Relaxed point defects in Mg2As4Ba2Zn2N3B3 (P-1)

Each is one defect in a periodic cell, named by the atoms that it adds and removes. Nearby atoms may have rearranged, and its site needn't be the most stable one. Unless it was free, the lattice is the bulk crystal's, which may come from another functional.

One N vacancy (As32B24Ba16Mg16N23Zn16, net moment 1 μB), relaxed in r2SCAN:
127
Lattice="4.3405 7.518 -0.0021 -4.3405 7.518 0.0012 1.4349 0.0014 38.5341" pbc="T T T"
Mg 0.116 5.019 0.982
Mg -2.055 8.778 0.982
Mg 2.286 8.778 0.981
Mg 0.116 12.537 0.981
As 0.118 2.513 1.798
As -2.053 6.272 1.798
As 2.288 6.272 1.797
As 0.118 10.031 1.797
Ba 2.298 3.767 3.98
Ba 0.126 7.526 3.98
Ba 4.468 7.525 3.979
Ba 2.297 11.285 3.979
As 0.135 5.021 6.142
As -2.034 8.778 6.144
As 2.304 8.779 6.14
As 0.136 12.538 6.141
Mg 0.137 2.514 6.943
Mg 2.309 6.273 6.945
Mg 0.136 10.034 6.949
Mg -2.034 6.273 6.952
Zn 0.146 5.022 8.79
Zn -2.022 8.779 8.795
Zn 2.317 8.781 8.787
Zn 0.15 12.538 8.798
As 0.149 2.515 9.56
As -2.021 6.272 9.577
As 2.326 6.272 9.566
As 0.152 10.037 9.572
Ba 2.308 3.762 11.706
Ba 0.171 7.526 11.676
Ba 4.494 7.551 11.711
Ba 2.35 11.272 11.719
As 0.159 5.014 13.943
As -1.994 8.773 13.889
As 0.149 12.54 13.924
As 2.361 8.797 13.971
Zn -1.998 6.275 14.27
Zn 2.298 6.298 14.287
Zn 0.173 10.011 14.28
Zn 0.227 2.516 14.65
B 1.208 2.486 17.018
N 1.878 3.741 17.297
B 1.162 4.983 17.434
B -1.019 8.743 17.429
N -2.468 8.761 17.367
N -0.294 10.008 17.411
B -1.015 11.274 17.419
N -2.454 6.245 17.5
B -1.004 6.209 17.524
N 1.886 6.252 17.488
B 3.336 6.284 17.523
B -3.177 7.516 17.466
N -0.288 7.483 17.511
B 1.163 7.505 17.521
N 4.055 7.577 17.536
B 3.323 8.845 17.549
B 1.142 10.006 17.502
N 1.891 11.24 17.513
N -0.288 12.531 17.541
B 1.162 12.51 17.513
B -1.013 3.65 17.552
N -0.283 4.917 17.561
N 1.888 8.773 17.562
N 1.334 2.501 20.92
N -0.836 6.26 20.923
N 3.504 6.26 20.922
N 1.334 10.019 20.925
B -0.11 2.503 20.964
B 2.058 3.75 20.96
N -0.836 3.754 20.968
B -0.115 5.008 20.966
N 1.335 5.007 20.992
B -2.28 6.262 20.964
B 2.06 6.262 20.963
N -3.006 7.513 20.959
B -0.112 7.509 20.963
N 1.334 7.513 20.962
B 4.229 7.51 20.963
B -2.286 8.768 20.961
N -0.836 8.766 20.99
B 2.055 8.767 20.968
N 3.505 8.766 20.998
B -0.11 10.021 20.962
N -0.836 11.272 20.959
B 2.059 11.268 20.968
B -0.116 12.526 20.964
N 1.335 12.525 20.995
Zn 1.488 5.016 24.27
Zn -0.683 8.775 24.271
Zn 3.658 8.775 24.267
Zn 1.487 12.534 24.269
As 1.489 2.511 24.641
As -0.681 6.27 24.642
As 3.66 6.27 24.64
As 1.489 10.029 24.642
Ba -0.671 3.764 26.904
Ba -2.841 7.523 26.905
Ba 1.499 7.523 26.903
Ba -0.671 11.282 26.904
As 1.507 5.018 29.018
As -0.663 8.777 29.019
As 3.677 8.777 29.017
As 1.507 12.536 29.018
Zn 1.512 2.512 29.806
Zn -0.659 6.271 29.807
Zn 3.682 6.271 29.805
Zn 1.512 10.03 29.806
Mg 1.522 5.019 31.645
Mg -0.648 8.778 31.646
Mg 3.692 8.778 31.644
Mg 1.522 12.537 31.645
As 1.524 2.513 32.44
As -0.647 6.272 32.441
As 3.694 6.272 32.439
As 1.524 10.031 32.44
Ba -0.638 3.766 34.621
Ba -2.808 7.525 34.622
Ba 1.532 7.525 34.62
Ba -0.638 11.284 34.62
As 1.541 5.02 36.784
As -0.629 8.779 36.784
As 3.711 8.779 36.783
As 1.541 12.538 36.783
Mg 1.543 2.514 37.611
Mg -0.627 6.273 37.612
Mg 3.714 6.273 37.61
Mg 1.543 10.032 37.611
